Relaxed structures from a DFT study of a vacancy of Sn in free-standing monolayer SnO

They can include metastable forms and reference structures, such as a clean host or a free molecule. Learned potentials proposed many of the starting structures, and made any amorphous part.

A slab (O50Sn49, charge +1, net moment 1 μB), relaxed in HSE06:
99
Lattice="18.8887 0 0 0 18.8887 0 0 0 18" pbc="T T F"
Sn 9.598 13.003 7.409
Sn 13.374 13.015 7.429
Sn 9.54 16.929 7.415
Sn 13.146 17.029 7.391
Sn 5.626 13.267 7.533
Sn 9.312 1.948 7.555
Sn 13.05 2.103 7.552
Sn 5.687 5.802 7.635
Sn 13.407 9.28 7.622
Sn 1.748 9.393 7.577
Sn 9.415 9.509 7.564
Sn 5.482 9.621 7.572
Sn 17.04 13.331 7.614
Sn 16.935 17.123 7.574
Sn 2.01 5.464 7.688
Sn 13.197 5.734 7.683
Sn 9.278 5.88 7.652
Sn 17.174 9.317 7.676
Sn 1.722 13.319 7.686
Sn 5.544 16.882 7.665
Sn 2.012 1.736 7.841
Sn 17.151 5.399 7.787
Sn 5.636 1.84 7.981
Sn 16.986 1.926 8.042
O 7.583 13.077 8.408
O 13.221 15.008 8.383
O 13.065 0.169 8.537
O 9.617 14.868 8.491
O 3.547 16.438 8.547
O 9.52 18.859 8.532
O 0.097 2.071 8.558
O 11.431 9.386 8.599
O 7.375 9.695 8.645
O 1.671 11.409 8.58
O 11.537 12.97 8.58
O 18.873 16.774 8.623
O 11.162 2.06 8.733
O 14.97 2.081 8.743
O 5.77 3.898 8.742
O 9.237 3.912 8.686
O 1.831 7.445 8.665
O 5.565 7.765 8.737
O 3.557 9.522 8.747
O 13.459 11.115 8.728
O 17.166 11.388 8.709
O 15.156 13.151 8.719
O 16.747 15.254 8.658
O 7.793 16.853 8.663
O 11.371 16.939 8.67
O 14.865 17.087 8.681
O 16.736 0.066 8.77
O 15.18 5.553 8.783
O 3.841 5.741 8.803
O 11.16 5.85 8.756
O 17.245 7.273 8.793
O 9.518 11.28 8.832
O 5.359 11.551 8.806
O 5.787 15.021 8.757
O 7.542 1.729 8.876
O 13.041 3.936 8.877
O 9.297 7.81 8.863
O 15.412 9.277 8.868
O 2.348 3.469 8.97
O 0.248 5.312 8.956
O 7.471 5.899 8.961
O 13.337 7.509 8.963
O 0.025 9.366 8.999
O 3.314 13.452 9.043
O 0.024 13.56 8.972
Sn 1.816 17.208 9.083
O 5.651 18.431 9.131
O 17.026 3.638 9.242
O 2.376 0.17 9.361
Sn 7.748 14.974 9.735
Sn 11.439 14.959 9.688
Sn 11.289 0.022 9.78
Sn 14.866 0.019 9.839
O 4.592 1.898 9.811
Sn 7.538 11.445 9.846
Sn 14.923 15.143 9.774
Sn 11.129 3.898 9.924
Sn 3.708 7.639 9.908
Sn 11.489 11.227 9.853
Sn 15.26 11.289 9.915
Sn 3.553 11.422 9.947
Sn 7.754 18.662 9.913
Sn 7.541 3.92 9.997
Sn 0.135 7.382 10.02
Sn 15.28 7.426 10.012
Sn 11.281 7.664 9.955
Sn 7.413 7.836 9.972
Sn 18.882 11.345 9.985
Sn 0.221 3.545 10.122
Sn 14.942 3.815 10.079
Sn 4.036 3.932 10.217
Sn 18.499 15.216 10.25
Sn 3.866 15.061 10.256
O 1.746 15.777 10.424
Sn 4.23 0.083 10.609

A slab (O50Sn49), relaxed in HSE06:
99
Lattice="18.8887 0 0 0 18.8887 0 0 0 18" pbc="T T F"
Sn 9.444 2.02 7.524
Sn 1.949 9.628 7.545
Sn 16.936 9.63 7.546
Sn 5.944 13.184 7.533
Sn 12.944 13.193 7.533
Sn 2.013 13.269 7.519
Sn 16.882 13.276 7.519
Sn 1.95 16.888 7.529
Sn 16.946 16.889 7.533
Sn 9.45 5.559 7.58
Sn 9.449 9.179 7.615
Sn 5.746 9.361 7.588
Sn 13.149 9.366 7.589
Sn 9.443 13.197 7.608
Sn 5.728 17.079 7.595
Sn 13.161 17.08 7.597
Sn 9.442 17.245 7.608
Sn 5.406 1.982 7.651
Sn 13.484 1.975 7.659
Sn 5.428 5.601 7.662
Sn 13.468 5.595 7.668
Sn 1.726 5.732 7.783
Sn 17.158 5.725 7.788
O 0.006 16.524 8.243
Sn 1.418 1.702 8.561
Sn 17.474 1.697 8.57
O 7.422 2.046 8.553
O 11.467 2.039 8.556
O 7.403 5.537 8.628
O 11.498 5.533 8.636
O 18.884 9.717 8.604
O 9.446 11.125 8.608
O 4.057 13.184 8.574
O 14.835 13.197 8.569
O 0.004 13.286 8.552
O 5.939 15.106 8.604
O 12.946 15.111 8.609
O 9.442 15.313 8.635
O 1.871 7.797 8.736
O 17.011 7.794 8.733
O 3.871 9.559 8.713
O 15.019 9.566 8.721
O 5.922 11.265 8.689
O 12.971 11.276 8.688
O 5.521 0.196 8.802
O 13.369 0.188 8.813
O 9.441 0.286 8.804
O 9.448 3.785 8.832
O 5.532 7.461 8.786
O 13.364 7.462 8.782
O 7.597 9.176 8.8
O 11.301 9.181 8.802
O 1.998 11.481 8.782
O 16.889 11.49 8.779
O 2.112 15.02 8.791
O 16.79 15.022 8.797
O 14.886 16.894 8.848
O 7.554 17.266 8.796
O 11.329 17.268 8.793
O 16.897 18.649 8.778
O 2 18.655 8.767
O 13.497 3.749 8.939
O 5.396 3.76 8.932
O 3.528 5.682 8.949
O 9.452 7.254 8.887
O 7.758 13.196 8.925
O 11.128 13.2 8.924
O 4.01 16.898 8.855
O 3.391 1.947 9.026
O 15.503 1.936 9.043
O 1.579 3.796 9.015
O 17.31 3.791 9.022
O 15.359 5.675 8.96
O 18.887 5.949 9.081
Sn 0 11.527 9.837
Sn 0.005 15.116 9.765
Sn 7.495 0.237 9.893
Sn 11.388 0.233 9.896
Sn 7.466 3.765 9.89
Sn 11.425 3.76 9.895
Sn 7.495 7.347 9.936
Sn 11.404 7.349 9.938
Sn 18.886 7.929 9.948
Sn 7.675 11.205 9.92
Sn 11.218 11.21 9.92
Sn 3.943 11.412 9.851
Sn 14.948 11.422 9.851
Sn 3.99 15.009 9.868
Sn 14.905 15.011 9.868
Sn 7.651 15.205 9.898
Sn 11.233 15.207 9.899
Sn 3.701 7.69 9.954
Sn 15.188 7.691 9.957
Sn 3.749 18.721 10.016
Sn 15.143 18.713 10.022
O 0.007 1.853 10.074
Sn 3.591 3.831 10.131
Sn 15.298 3.824 10.141
Sn 0.003 4.06 10.481

A slab (O50Sn49, charge -1, net moment 1 μB), relaxed in HSE06:
99
Lattice="18.8887 0 0 0 18.8887 0 0 0 18" pbc="T T F"
Sn 16.931 1.903 7.724
Sn 1.953 1.768 7.787
Sn 9.429 1.961 7.825
Sn 13.056 2.047 7.8
Sn 1.974 5.441 7.836
Sn 17.115 5.473 7.845
Sn 5.652 5.76 7.811
Sn 13.194 5.784 7.823
Sn 9.334 5.891 7.828
Sn 13.397 9.335 7.839
Sn 9.402 9.488 7.81
Sn 5.462 9.552 7.842
Sn 9.53 12.999 7.778
Sn 13.35 13.036 7.784
Sn 5.835 16.856 7.841
Sn 9.57 16.871 7.783
Sn 13.134 16.996 7.756
Sn 16.869 17.135 7.772
Sn 5.853 1.833 7.858
Sn 17.19 9.341 7.874
Sn 1.794 9.454 7.869
Sn 5.595 13.228 7.864
Sn 16.984 13.327 7.868
Sn 1.779 13.453 7.96
Sn 1.866 17.09 8.256
O 0.023 2.092 8.49
O 18.79 16.889 8.749
O 13.024 0.079 8.805
O 16.649 0.097 8.79
O 11.409 9.416 8.83
O 13.192 14.962 8.804
O 9.518 18.845 8.832
O 5.822 3.846 8.853
O 9.342 3.969 8.887
O 15.15 5.658 8.875
O 11.203 5.902 8.94
O 1.872 7.438 8.864
O 7.386 9.568 8.876
O 17.121 11.338 8.917
O 1.756 11.513 8.945
O 11.474 12.942 8.898
O 7.573 13.082 8.872
O 9.599 14.846 8.882
O 14.823 2.05 8.973
O 2.173 3.533 9.016
O 13.038 4 8.99
O 0.161 5.369 9.034
O 3.828 5.629 9.015
O 7.477 5.893 9.042
O 17.229 7.351 8.974
O 5.505 7.696 8.981
O 15.371 9.292 9.015
O 13.431 11.13 9.027
O 16.786 15.232 9.002
O 7.794 16.799 8.999
O 3.897 16.896 8.954
O 14.859 17.026 8.995
O 5.915 18.675 8.969
O 2.179 0.03 9.067
O 7.652 1.872 9.116
O 11.204 2.042 9.071
O 16.925 3.685 9.108
O 13.311 7.567 9.127
O 9.332 7.772 9.087
O 3.562 9.526 9.087
O 9.462 11.225 9.11
O 5.471 11.405 9.066
O 15.149 13.145 9.05
O 3.688 13.367 9.055
O 18.789 13.452 9.12
O 5.792 15.036 9.094
O 11.341 16.885 9.058
O 4.223 1.8 9.17
O 0.073 9.406 9.194
O 1.873 15.292 9.328
Sn 14.973 0.101 10.041
Sn 11.314 0.015 10.097
Sn 0.056 3.457 10.074
Sn 15.018 3.817 10.145
Sn 7.562 3.894 10.134
Sn 11.209 3.971 10.13
Sn 3.676 7.531 10.143
Sn 11.453 11.185 10.129
Sn 7.491 11.323 10.142
Sn 7.732 14.936 10.119
Sn 11.423 14.919 10.069
Sn 14.969 15.156 10.121
Sn 7.735 18.77 10.132
Sn 3.966 3.698 10.168
Sn 0.122 7.341 10.169
Sn 15.277 7.433 10.154
Sn 7.417 7.741 10.16
Sn 11.314 7.668 10.157
Sn 15.274 11.247 10.16
Sn 3.609 11.43 10.194
Sn 18.866 11.411 10.196
Sn 18.658 15.338 10.203
Sn 4.017 18.848 10.188
Sn 3.873 15.146 10.276

A slab (O50Sn49, charge -2), relaxed in HSE06:
99
Lattice="18.8887 0 0 0 18.8887 0 0 0 18" pbc="T T F"
Sn 1.797 1.907 7.787
Sn 17.115 1.946 7.784
Sn 1.772 16.898 7.787
Sn 17.069 16.94 7.789
Sn 9.416 1.733 7.928
Sn 5.423 1.811 7.905
Sn 13.441 1.888 7.907
Sn 9.394 5.429 7.901
Sn 5.742 5.616 7.875
Sn 13.112 5.588 7.873
Sn 1.977 5.865 7.869
Sn 16.978 5.85 7.866
Sn 9.437 9.428 7.873
Sn 12.963 9.392 7.864
Sn 16.877 9.423 7.898
Sn 2.002 9.471 7.901
Sn 5.914 9.481 7.868
Sn 1.912 13.037 7.871
Sn 16.892 13.023 7.869
Sn 5.79 13.287 7.879
Sn 13.112 13.257 7.871
Sn 9.481 13.437 7.902
Sn 5.451 16.994 7.912
Sn 13.44 17.069 7.903
Sn 9.462 17.163 7.928
O 16.845 0.006 8.559
O 2.032 18.84 8.557
O 11.445 1.781 8.944
O 0.016 2.195 8.907
O 0.045 5.972 8.896
O 9.407 7.393 8.897
O 18.884 9.45 8.91
O 9.468 11.46 8.887
O 18.833 12.926 8.892
O 18.859 16.65 8.893
O 7.38 1.728 8.964
O 5.594 3.714 9.009
O 1.937 4.091 9.013
O 3.937 5.817 9.029
O 14.974 5.787 8.961
O 12.953 7.486 8.999
O 5.906 7.569 8.963
O 14.831 9.395 8.95
O 4.047 9.495 8.955
O 12.956 11.303 8.961
O 5.939 11.387 9.004
O 3.925 13.095 8.959
O 14.92 13.061 9.016
O 16.922 14.783 9.031
O 13.255 15.159 9
O 7.44 17.115 8.954
O 11.492 17.166 8.971
O 13.515 0.053 9.102
O 3.578 1.989 9.122
O 15.321 2.075 9.083
O 9.387 3.51 9.126
O 13.251 3.745 9.074
O 17.023 4.125 9.064
O 7.574 5.477 9.12
O 11.219 5.454 9.084
O 7.678 13.414 9.105
O 11.284 13.39 9.132
O 1.872 14.751 9.085
O 5.656 15.132 9.073
O 9.49 15.378 9.11
O 3.58 16.793 9.086
O 15.274 16.878 9.122
O 5.363 18.835 9.107
O 2.051 7.72 9.164
O 16.876 7.67 9.172
O 11.137 9.399 9.178
O 7.739 9.457 9.181
O 2.006 11.227 9.177
O 16.824 11.176 9.164
O 9.44 0.007 9.257
Sn 15.465 0.027 10.118
Sn 0.037 3.909 10.109
Sn 18.839 14.954 10.115
Sn 3.41 18.84 10.119
Sn 11.512 0.032 10.214
Sn 7.45 3.585 10.205
Sn 11.36 3.601 10.208
Sn 3.708 3.861 10.194
Sn 15.204 3.901 10.196
Sn 11.18 7.426 10.198
Sn 7.653 7.47 10.199
Sn 3.983 7.639 10.182
Sn 14.918 7.569 10.175
Sn 0.019 7.657 10.188
Sn 14.885 11.245 10.177
Sn 18.858 11.238 10.188
Sn 3.969 11.315 10.178
Sn 7.708 11.435 10.203
Sn 11.215 11.391 10.198
Sn 3.699 14.972 10.203
Sn 15.142 15.01 10.195
Sn 7.535 15.283 10.212
Sn 11.415 15.296 10.204
Sn 7.368 18.864 10.216

A slab (O50Sn49, charge -2), relaxed in HSE06:
99
Lattice="18.8887 0 0 0 18.8887 0 0 0 18" pbc="T T F"
Sn 1.951 1.789 7.786
Sn 16.94 1.788 7.785
Sn 1.948 17.098 7.792
Sn 16.943 17.098 7.792
Sn 5.861 1.947 7.874
Sn 13.03 1.947 7.874
Sn 9.446 2.004 7.906
Sn 1.856 5.441 7.905
Sn 17.034 5.441 7.905
Sn 5.614 5.77 7.878
Sn 13.278 5.771 7.879
Sn 9.446 5.917 7.873
Sn 1.731 9.44 7.927
Sn 5.443 9.443 7.905
Sn 9.446 9.443 7.878
Sn 13.448 9.444 7.906
Sn 17.16 9.441 7.928
Sn 9.445 12.968 7.871
Sn 5.61 13.115 7.877
Sn 13.28 13.115 7.878
Sn 1.853 13.445 7.908
Sn 17.038 13.445 7.908
Sn 5.858 16.939 7.872
Sn 9.445 16.881 7.905
Sn 13.033 16.938 7.872
O 0.001 2.042 8.552
O 0.001 16.854 8.567
O 2.216 0 8.903
O 16.675 0 8.904
O 7.413 9.444 8.898
O 11.478 9.445 8.898
O 5.966 18.886 8.901
O 9.446 18.886 8.917
O 12.924 18.885 8.9
O 5.809 3.935 8.995
O 13.083 3.935 8.995
O 9.446 4.048 8.96
O 3.74 5.63 9.039
O 15.152 5.63 9.041
O 7.539 5.926 8.99
O 11.353 5.926 8.99
O 1.754 7.413 8.959
O 17.137 7.414 8.959
O 1.753 11.471 8.957
O 17.139 11.471 8.958
O 7.536 12.959 8.986
O 11.355 12.96 8.986
O 3.737 13.257 9.041
O 15.155 13.257 9.041
O 9.445 14.836 8.959
O 5.807 14.951 8.993
O 13.084 14.951 8.995
O 4.116 1.909 9.052
O 14.774 1.908 9.053
O 2.045 3.584 9.102
O 16.845 3.584 9.101
O 0 5.368 9.101
O 5.48 7.63 9.113
O 13.411 7.631 9.114
O 3.513 9.442 9.118
O 15.378 9.443 9.119
O 5.477 11.256 9.114
O 13.413 11.256 9.115
O 0.002 13.518 9.105
O 2.042 15.301 9.107
O 16.85 15.3 9.107
O 4.113 16.976 9.052
O 14.778 16.976 9.051
O 7.692 2.03 9.175
O 11.2 2.03 9.175
O 9.446 7.744 9.184
O 9.445 11.144 9.184
O 7.691 16.854 9.173
O 11.2 16.853 9.173
O 0.002 9.441 9.255
Sn 3.923 -0.001 10.116
Sn 14.968 -0.001 10.116
Sn 0.001 3.417 10.115
Sn 0.001 15.47 10.123
Sn 3.89 3.71 10.199
Sn 15.001 3.709 10.199
Sn 7.608 3.979 10.185
Sn 11.284 3.979 10.185
Sn 0.001 7.37 10.215
Sn 3.597 7.496 10.208
Sn 15.294 7.496 10.209
Sn 7.464 7.686 10.205
Sn 11.427 7.686 10.206
Sn 7.463 11.202 10.204
Sn 11.427 11.203 10.205
Sn 3.595 11.389 10.208
Sn 15.296 11.39 10.209
Sn 0.002 11.515 10.215
Sn 7.606 14.906 10.182
Sn 11.284 14.906 10.183
Sn 3.889 15.176 10.201
Sn 15.002 15.176 10.201
Sn 7.654 18.886 10.194
Sn 11.237 18.885 10.194

A slab (O50Sn49, charge +2), relaxed in r2SCAN+rVV10:
99
Lattice="18.7767 0 0 0 18.7767 0 0 0 18" pbc="T T F"
Sn 12.942 5.611 7.44
Sn 16.795 5.882 7.357
Sn 2.089 9.349 7.446
Sn 16.689 9.427 7.443
Sn 1.982 12.894 7.358
Sn 5.833 13.164 7.44
Sn 2.005 5.758 7.51
Sn 16.771 13.017 7.509
Sn 5.895 9.241 7.619
Sn 12.878 9.535 7.616
Sn 9.441 1.704 7.711
Sn 13.346 1.698 7.656
Sn 17.027 1.918 7.685
Sn 9.406 5.446 7.739
Sn 9.368 13.328 7.737
Sn 1.746 16.855 7.685
Sn 5.43 17.077 7.653
Sn 9.338 17.072 7.709
Sn 9.386 9.387 7.754
Sn 5.655 5.395 7.946
Sn 13.119 13.381 7.944
Sn 5.403 1.971 8.052
Sn 13.378 16.803 8.057
O 1.277 3.793 8.181
O 17.497 14.981 8.184
O 0.001 9.387 8.346
O 2.239 0.143 8.381
O 0.02 6.01 8.445
O 18.756 12.764 8.445
O 16.536 18.631 8.386
O 14.835 5.755 8.487
O 12.873 7.527 8.545
O 5.902 11.248 8.548
O 3.942 13.022 8.488
O 13.189 3.649 8.6
O 16.876 4.104 8.623
O 1.898 14.671 8.624
O 5.588 15.128 8.599
Sn 1.577 1.934 8.717
O 16.716 7.642 8.693
O 4.057 9.346 8.709
O 14.718 9.43 8.703
O 2.06 11.134 8.695
Sn 17.197 16.84 8.72
O 11.488 1.603 8.76
O 7.401 1.797 8.8
O 9.432 7.386 8.82
O 2.035 7.669 8.79
O 16.741 11.104 8.788
O 9.342 11.388 8.817
O 11.378 16.977 8.802
O 7.289 17.174 8.756
O 15.237 2.008 8.884
O 9.532 3.447 8.926
O 11.267 5.452 8.9
O 5.739 7.267 8.943
O 13.034 11.508 8.94
O 7.509 13.323 8.9
O 9.244 15.329 8.922
O 3.538 16.767 8.879
O 7.64 5.353 9.026
O 3.605 5.482 9.049
O 7.595 9.28 9.025
O 11.179 9.494 9.023
O 15.17 13.291 9.047
O 11.134 13.422 9.024
O 9.389 -0.001 9.108
O 5.255 0.149 9.149
O 13.52 18.627 9.152
O 18.467 1.932 9.299
O 0.308 16.842 9.301
O 5.589 3.657 9.453
O 13.186 15.114 9.455
Sn 18.757 7.71 9.737
Sn 0.018 11.065 9.737
O 3.215 2.24 9.782
Sn 15.006 3.991 9.81
Sn 18.601 4.246 9.797
Sn 14.803 7.541 9.783
Sn 3.972 11.236 9.786
Sn 0.174 14.527 9.798
Sn 3.771 14.787 9.809
O 15.557 16.533 9.782
Sn 11.452 3.57 9.972
Sn 11.269 7.433 10.001
Sn 3.806 7.584 10.029
Sn 14.969 11.189 10.025
Sn 7.507 11.343 10.002
Sn 7.325 15.207 9.969
Sn 7.41 0.033 10.13
Sn 7.618 7.381 10.128
Sn 11.156 11.393 10.126
Sn 11.367 18.741 10.132
Sn 15.303 0.234 10.198
Sn 7.715 3.553 10.22
Sn 11.06 15.221 10.219
Sn 3.472 18.542 10.194
Sn 3.875 4.052 10.643
Sn 14.901 14.718 10.643

A slab (O50Sn49, charge +2), relaxed in rev-vdW-DF2:
99
Lattice="19.0771 0 0 0 19.0771 0 0 0 18" pbc="T T F"
Sn 17.061 5.98 7.341
Sn 2.022 13.101 7.342
Sn 13.156 5.706 7.411
Sn 2.123 9.507 7.428
Sn 16.961 9.574 7.425
Sn 5.925 13.374 7.411
Sn 2.031 5.839 7.504
Sn 17.051 13.241 7.503
Sn 13.574 1.724 7.636
Sn 5.994 9.398 7.597
Sn 13.085 9.682 7.593
Sn 5.508 17.357 7.632
Sn 9.617 1.734 7.684
Sn 17.297 1.931 7.683
Sn 9.566 5.527 7.712
Sn 9.539 9.539 7.731
Sn 9.514 13.553 7.71
Sn 1.782 17.146 7.683
Sn 9.468 17.347 7.681
Sn 5.737 5.483 7.928
Sn 13.343 13.598 7.926
Sn 5.531 2.004 8.005
Sn 13.556 17.075 8.009
O 1.265 3.839 8.164
O 17.815 15.24 8.166
O 0.004 9.54 8.33
O 2.291 0.179 8.363
O 0.022 6.105 8.44
O 19.059 12.975 8.439
O 16.789 18.9 8.368
O 15.07 5.855 8.47
O 13.073 7.651 8.525
O 6.008 11.43 8.528
O 4.012 13.227 8.471
O 13.409 3.706 8.567
O 17.136 4.165 8.602
O 1.945 14.915 8.604
O 5.675 15.375 8.566
O 11.69 1.623 8.75
Sn 1.584 1.97 8.739
O 16.988 7.767 8.695
O 4.129 9.502 8.691
O 14.952 9.578 8.684
O 2.094 11.315 8.696
Sn 17.497 17.109 8.742
O 7.393 17.459 8.746
O 7.542 1.834 8.756
O 9.582 7.493 8.793
O 2.075 7.794 8.768
O 17.007 11.285 8.767
O 9.498 11.585 8.791
O 11.543 17.245 8.757
O 15.476 2.021 8.885
O 9.703 3.498 8.914
O 11.456 5.537 8.884
O 5.835 7.382 8.927
O 13.244 11.698 8.924
O 7.627 13.543 8.885
O 9.379 15.583 8.91
O 3.606 17.06 8.881
O 7.757 5.421 8.996
O 7.728 9.43 9.017
O 11.352 9.649 9.015
O 11.323 13.658 8.995
O 9.542 0.002 9.087
O 5.349 0.192 9.142
O 3.662 5.568 9.056
O 15.419 13.51 9.054
O 13.733 18.889 9.145
O 18.753 1.954 9.322
O 0.327 17.125 9.325
O 5.665 3.69 9.434
O 13.416 15.386 9.436
Sn 19.063 7.835 9.733
Sn 0.019 11.245 9.733
Sn 15.244 4.047 9.799
Sn 18.881 4.31 9.798
Sn 15.038 7.664 9.778
Sn 4.044 11.418 9.782
Sn 0.2 14.768 9.799
Sn 3.839 15.037 9.799
O 3.194 2.281 9.868
O 15.884 16.797 9.868
Sn 11.65 3.63 9.962
Sn 11.447 7.549 9.989
Sn 3.87 7.71 10.022
Sn 15.211 11.369 10.018
Sn 7.635 11.532 9.99
Sn 7.434 15.452 9.96
Sn 7.533 0.047 10.115
Sn 7.745 7.498 10.113
Sn 11.336 11.582 10.111
Sn 11.55 19.032 10.117
Sn 15.538 0.196 10.206
Sn 7.841 3.607 10.2
Sn 11.24 15.472 10.199
Sn 3.543 18.886 10.203
Sn 3.949 4.113 10.659
Sn 15.133 14.963 10.659

A slab (O50Sn49, charge +1, net moment 1 μB), relaxed in rev-vdW-DF2:
99
Lattice="19.0771 0 0 0 19.0771 0 0 0 18" pbc="T T F"
Sn 13.252 17.18 7.344
Sn 9.664 13.117 7.405
Sn 13.504 13.128 7.408
Sn 9.622 17.091 7.415
Sn 13.163 2.123 7.525
Sn 17.108 17.27 7.516
Sn 9.401 1.972 7.573
Sn 5.745 5.842 7.646
Sn 13.553 9.37 7.62
Sn 1.766 9.484 7.56
Sn 9.507 9.589 7.569
Sn 5.538 9.701 7.576
Sn 5.629 13.4 7.575
Sn 17.217 13.457 7.602
Sn 2.035 5.497 7.674
Sn 17.342 5.459 7.733
Sn 13.328 5.796 7.662
Sn 9.372 5.932 7.664
Sn 17.355 9.415 7.669
Sn 1.758 13.476 7.675
Sn 5.661 17.057 7.675
Sn 2.076 1.738 7.818
Sn 17.17 1.929 7.882
Sn 5.689 1.832 8.022
O 7.644 13.209 8.45
O 13.341 15.149 8.36
O 13.191 0.145 8.498
O 0.12 2.072 8.488
O 9.703 15.016 8.491
O 3.612 16.591 8.529
O 11.551 9.475 8.61
O 1.705 11.537 8.564
O 11.638 13.09 8.569
O -0.002 16.908 8.57
O 15.017 17.244 8.621
O 9.609 19.043 8.557
O 16.924 0.055 8.717
O 15.108 2.06 8.715
O 9.344 3.945 8.719
O 15.35 5.608 8.749
O 1.847 7.508 8.651
O 7.457 9.766 8.655
O 13.595 11.232 8.739
O 17.341 11.508 8.717
O 15.308 13.288 8.721
O 16.93 15.403 8.665
O 7.857 17.018 8.69
O 11.477 17.098 8.677
O 11.286 2.07 8.755
O 5.818 3.929 8.783
O 3.873 5.787 8.825
O 11.289 5.9 8.77
O 17.426 7.358 8.778
O 5.614 7.83 8.761
O 3.583 9.612 8.765
O 5.428 11.632 8.848
O 5.844 15.181 8.818
O 7.627 1.764 8.938
O 13.192 3.969 8.867
O 9.401 7.872 8.897
O 15.568 9.375 8.881
O 9.604 11.382 8.854
O 2.368 3.495 8.98
O 0.243 5.355 8.952
O 7.546 5.946 8.989
O 13.482 7.579 8.976
O 0.043 9.468 9.011
O 3.42 13.581 9.009
O 0.04 13.686 8.987
Sn 1.85 17.374 9.047
O 17.196 3.643 9.168
O 5.72 18.638 9.156
O 2.412 0.174 9.381
Sn 11.552 15.092 9.699
Sn 11.416 0.007 9.8
Sn 15.037 0.025 9.762
Sn 7.839 15.102 9.783
Sn 15.064 15.297 9.771
O 4.649 1.913 9.885
Sn 3.729 7.704 9.937
Sn 11.6 11.336 9.877
Sn 15.418 11.405 9.942
Sn 7.598 11.54 9.887
Sn 15.129 3.835 10.046
Sn 7.617 3.938 10.049
Sn 11.263 3.938 9.958
Sn 0.142 7.444 10.031
Sn 15.454 7.484 10.02
Sn 11.409 7.736 9.99
Sn 7.486 7.902 10.013
Sn 0.01 11.477 10.004
Sn 3.576 11.518 9.972
Sn 7.843 18.849 9.973
Sn 0.204 3.53 10.086
Sn 4.064 3.974 10.263
Sn 3.933 15.219 10.271
Sn 18.687 15.384 10.253
O 1.776 15.949 10.432
Sn 4.259 0.065 10.656

A slab (O50Sn49), relaxed in rev-vdW-DF2:
99
Lattice="19.0771 0 0 0 19.0771 0 0 0 18" pbc="T T F"
Sn 1.99 17.018 7.532
Sn 17.09 17.014 7.525
Sn 9.54 2.028 7.574
Sn 9.538 5.58 7.625
Sn 9.536 9.245 7.644
Sn 5.807 9.434 7.618
Sn 13.269 9.433 7.616
Sn 1.969 9.724 7.582
Sn 17.116 9.725 7.58
Sn 6.014 13.306 7.563
Sn 9.538 13.317 7.641
Sn 13.064 13.299 7.559
Sn 2.031 13.382 7.556
Sn 17.051 13.375 7.552
Sn 5.8 17.24 7.639
Sn 13.276 17.237 7.631
Sn 5.449 1.97 7.704
Sn 13.627 1.974 7.705
Sn 5.48 5.637 7.696
Sn 13.599 5.641 7.699
Sn 9.54 17.406 7.657
Sn 1.752 5.789 7.788
Sn 17.326 5.792 7.789
O -0.001 16.639 8.204
Sn 1.462 1.689 8.5
Sn 17.613 1.69 8.519
O 7.488 2.047 8.606
O 11.594 2.05 8.609
O 9.536 11.221 8.641
O 4.104 13.306 8.616
O 14.975 13.298 8.61
O 0.001 13.398 8.601
O 13.072 15.242 8.649
O 7.471 5.56 8.68
O 11.607 5.564 8.683
O 0.005 9.813 8.662
O 5.983 11.362 8.728
O 13.093 11.358 8.728
O 6.008 15.247 8.657
O 9.54 15.439 8.678
O 5.595 7.518 8.838
O 13.482 7.523 8.84
O 1.884 7.861 8.775
O 17.199 7.865 8.776
O 3.912 9.636 8.762
O 15.168 9.637 8.752
O 16.947 15.15 8.832
O 2.128 15.153 8.842
O 2.006 18.795 8.805
O 17.069 18.797 8.8
O 5.581 0.163 8.879
O 13.498 0.162 8.873
O 9.542 0.285 8.878
O 9.54 3.797 8.921
O 9.537 7.3 8.939
O 7.673 9.251 8.856
O 11.399 9.252 8.853
O 2.029 11.587 8.852
O 17.055 11.583 8.854
O 4.043 17.042 8.888
O 15.035 17.039 8.879
O 7.646 17.422 8.871
O 11.436 17.419 8.869
O 1.627 3.82 9
O 5.43 3.776 8.989
O 13.65 3.781 8.992
O 17.45 3.82 9.006
O 3.565 5.736 8.992
O 15.515 5.743 8.995
O 7.835 13.312 8.984
O 11.243 13.309 8.98
O 3.436 1.913 9.115
O 15.64 1.914 9.127
O 0.001 5.974 9.115
Sn -0.001 15.276 9.802
Sn 3.997 11.514 9.917
Sn 15.082 11.51 9.914
Sn 0.003 11.635 9.919
Sn 4.034 15.14 9.93
Sn 15.044 15.136 9.922
Sn 7.573 0.226 9.981
Sn 11.507 0.223 9.98
O 0.004 1.844 10.011
Sn 7.528 3.779 9.97
Sn 11.549 3.783 9.972
Sn 7.565 7.398 10.007
Sn 11.509 7.401 10.008
Sn 3.737 7.754 10.017
Sn 15.343 7.76 10.016
Sn 0.003 7.988 10.007
Sn 7.755 11.296 9.983
Sn 11.321 11.295 9.982
Sn 7.736 15.339 9.973
Sn 11.346 15.337 9.969
Sn 3.762 18.876 10.078
Sn 15.31 18.871 10.073
Sn 3.603 3.856 10.185
Sn 15.472 3.863 10.19
Sn 0.005 4.063 10.475
